Relaxed surfaces of YMoN3 (Pna21)

Miller indices refer to the conventional cell with roughly a = 5.7 Å, b = 5.4 Å, c = 7.8 Å. A slab's termination, or an adsorbate's site, needn't be the most stable one. Unless it was free, the lattice is the bulk crystal's, which may come from another functional.

A (100) slab (8 Mo, 24 N and 8 Y atoms), relaxed in r2SCAN:
40
Lattice="5.4142 0 0 0 7.8254 0 0 0 27.2978" pbc="T T F"
N 1.458 0.407 7.639
N 4.476 3.974 8.493
N 4.116 7.779 8.453
Y 5.393 1.772 8.603
Mo 2.399 7.655 8.967
N 2.004 5.726 9.132
Mo 2.939 4.062 9.391
N 2.096 2.424 9.478
Y 5.176 6.051 9.57
N 0.771 0.327 10.449
N 3.59 4.224 11.146
N 3.512 7.529 11.177
Y 2.458 1.956 11.727
Mo 5.093 0.213 11.926
N 0.279 5.836 11.957
N 4.728 2.008 12.323
Mo 5.177 4.126 12.54
Y 2.5 5.83 12.555
N 1.415 3.546 13.208
N 1.455 0.45 13.302
N 4.162 4.363 13.996
N 4.122 7.458 14.09
Y 5.207 1.917 14.743
Mo 2.47 0.214 14.757
N 2.02 5.921 14.975
N 2.986 1.923 15.341
Mo 2.386 4.125 15.371
Y 5.165 5.868 15.571
N 0.805 3.616 16.12
N 0.883 0.312 16.151
N 3.478 4.24 16.849
Y 2.469 2.139 17.728
N 4.803 6.336 17.82
Mo 0.232 0.15 17.907
N 4.711 1.814 18.166
Mo 5.106 3.743 18.331
Y 2.686 5.684 18.694
N 1.769 0.062 18.805
N 1.409 3.867 18.845
N 4.165 4.319 19.659

A (100) slab (8 Mo, 24 N and 8 Y atoms), relaxed in r2SCAN with the first 16 atoms held:
40
Lattice="5.4142 0 0 0 7.8254 0 0 0 26.2993" pbc="T T F"
Y 2.64 1.942 11.318
Mo 5.331 0.185 11.468
N 0.512 5.856 11.568
N 4.902 1.943 11.857
Mo 0.083 4.098 11.957
Y 2.774 5.854 12.106
N 1.64 3.525 12.779
N 1.656 0.387 12.9
N 4.363 4.3 13.399
N 4.347 7.437 13.52
Y 0.067 1.942 14.193
Mo 2.79 0.185 14.342
N 2.195 5.856 14.443
N 3.219 1.943 14.731
Mo 2.624 4.098 14.832
Y 5.347 5.854 14.981
N 4.34 3.978 7.907
N 4.599 7.567 8.013
Y 5.345 2.051 8.551
N 2.266 5.9 8.577
N 2.975 1.798 8.841
Mo 3.069 7.725 8.845
Mo 2.888 4.116 9.005
Y 0.119 5.665 9.197
N 1.099 3.515 9.843
N 0.919 0.329 10.019
N 3.768 4.302 10.594
N 3.681 7.461 10.644
N 1.061 0.389 15.705
N 0.974 3.548 15.655
N 3.626 4.242 16.281
N 3.806 7.428 16.457
Y 2.826 1.752 17.103
Mo 0.181 0.203 17.294
Mo 0.362 3.812 17.454
N 0.267 5.711 17.458
N 4.973 1.988 17.723
Y 2.638 5.963 17.748
N 1.892 3.654 18.287
N 1.633 0.065 18.392

A (010) slab (8 Mo, 24 N and 8 Y atoms), relaxed in r2SCAN:
40
Lattice="5.7493 0 0 0 7.8254 0 0 0 26.7007" pbc="T T F"
N 0.836 0.049 8.166
N 4.747 3.849 8.319
N 3.019 5.931 8.851
Mo 2.301 7.689 9.147
Y 0.318 2.222 9.24
Mo 3.26 3.915 9.276
Y 5.448 6.021 9.334
N 2.702 1.959 9.391
N 1.049 4.284 10.329
N 1.367 7.325 10.657
N 3.956 4.123 10.94
N 4.266 7.448 10.866
N 5.66 1.975 11.427
Y 2.6 5.81 11.839
Y 3.297 1.863 11.862
Mo 0.324 3.692 11.977
Mo 5.606 7.58 12.14
N 0.195 5.815 12.596
N 1.809 3.455 13.021
N 1.826 0.455 13.111
N 4.701 0.455 13.589
N 4.683 3.455 13.679
N 3.07 5.815 14.105
Mo 2.731 7.58 14.561
Mo 3.198 3.692 14.724
Y 0.422 1.863 14.839
Y 5.474 5.81 14.861
N 2.786 1.975 15.273
N 1.081 4.123 15.761
N 1.392 7.448 15.835
N 4.242 7.325 16.044
N 3.924 4.284 16.372
N 5.577 1.959 17.31
Mo 0.385 3.915 17.425
Y 2.573 6.021 17.367
Y 3.193 2.222 17.461
Mo 5.175 7.689 17.553
N 0.144 5.931 17.849
N 1.873 3.849 18.381
N 3.711 0.049 18.535

A (111) slab (12 Mo, 36 N and 12 Y atoms), relaxed in r2SCAN with the first 24 atoms held:
60
Lattice="7.8973 0 0 3.7118 8.762 0 0 0 25.4191" pbc="T T F"
Y 7.42 0.182 10.641
N 3.667 2.798 10.627
Y 3.379 0.139 10.729
N 9.061 4.296 11.17
N 7.469 6.709 11.562
N 1.348 1.405 11.669
Mo 5.803 5.94 11.812
Mo 9.638 5.886 11.92
N 6.152 2.099 12.015
N 3.568 5.632 11.975
N 9.972 8.036 12.441
Y 4.045 3.434 12.884
N 3.856 0.717 13.036
Y 7.901 3.39 12.971
N 5.322 7.701 13.107
Mo 5.683 0.824 13.273
N 6.075 4.944 13.342
Mo 1.621 0.769 13.381
N 9.169 5.635 13.694
N 2.102 2.858 14.025
N 7.852 1.025 14.147
Y 3.379 7.127 14.249
Y 7.42 7.171 14.162
N 5.349 2.522 14.69
N 3.993 7.733 7.285
N 10.654 7.861 7.364
N 7.338 7.137 8.159
N 5.115 3.577 8.314
Mo 5.526 7.892 8.367
Mo 9.149 7.777 8.46
N 1.783 3.963 8.594
N 1.963 0.901 8.82
N 5.36 0.635 9.427
Y 7.709 5.1 9.392
Y 3.627 5.018 9.529
N 7.549 2.471 9.641
Mo 1.482 2.611 9.695
Mo 5.417 2.64 9.72
N 9.77 6.672 9.757
N 5.006 7.278 10.014
N 5.829 4.565 10.613
N 3.678 5.084 15.22
Mo 1.975 4.178 15.261
N 9.255 8.197 15.318
N 7.78 3.864 15.433
Mo 5.905 4.185 15.398
N 2.432 0.474 15.492
N 6.549 6.307 16.13
Y 8.191 1.528 16.305
Y 4.159 1.991 16.64
Mo 6.119 7.977 16.818
N 2.033 3.385 16.968
N 5.399 3.974 17.185
Mo 9.297 8.181 17.185
N 4.365 7.891 17.305
Y 3.812 5.664 17.439
N 6.369 0.994 17.538
Y 7.946 4.959 17.471
N 9.612 6.382 17.803
N 7.543 8.689 17.86

A (001) slab (8 Mo, 24 N and 8 Y atoms), relaxed in r2SCAN with the first 14 atoms held:
40
Lattice="5.4142 0 0 0 5.7493 0 0 0 29.3693" pbc="T T F"
N 3.758 1.687 13.119
N 4.363 4.562 13.119
Mo 2.624 0.245 13.32
Mo 0.083 3.119 13.32
N 1.067 1.067 13.894
N 1.64 3.942 13.894
N 3.219 0.144 15.475
Y 2.64 2.481 15.477
N 4.902 3.019 15.475
Y 0.067 5.355 15.477
N 1.051 1.188 17.031
N 1.656 4.062 17.031
Mo 5.331 2.63 17.233
Mo 2.79 5.505 17.233
N 3.133 0.15 7.636
N 4.989 3.025 7.636
Y 2.818 2.405 7.95
Y 5.303 5.28 7.95
N 1.07 1.082 9.256
N 1.638 3.956 9.256
Mo 0.025 2.603 9.425
Mo 2.682 5.478 9.425
N 3.773 1.866 9.928
N 4.348 4.74 9.928
N 0.511 2.712 11.534
N 2.196 5.586 11.534
Y 5.345 0.39 11.6
Y 2.777 3.265 11.6
N 3.772 1.811 17.77
N 4.349 4.685 17.77
N 0.526 2.787 19.32
N 2.181 5.661 19.32
Y 5.313 0.348 19.452
Y 2.809 3.223 19.452
N 3.884 1.535 20.96
N 4.237 4.41 20.96
Mo 2.557 0.226 21.094
Mo 0.15 3.101 21.094
N 1.128 1.212 21.569
N 1.579 4.087 21.569
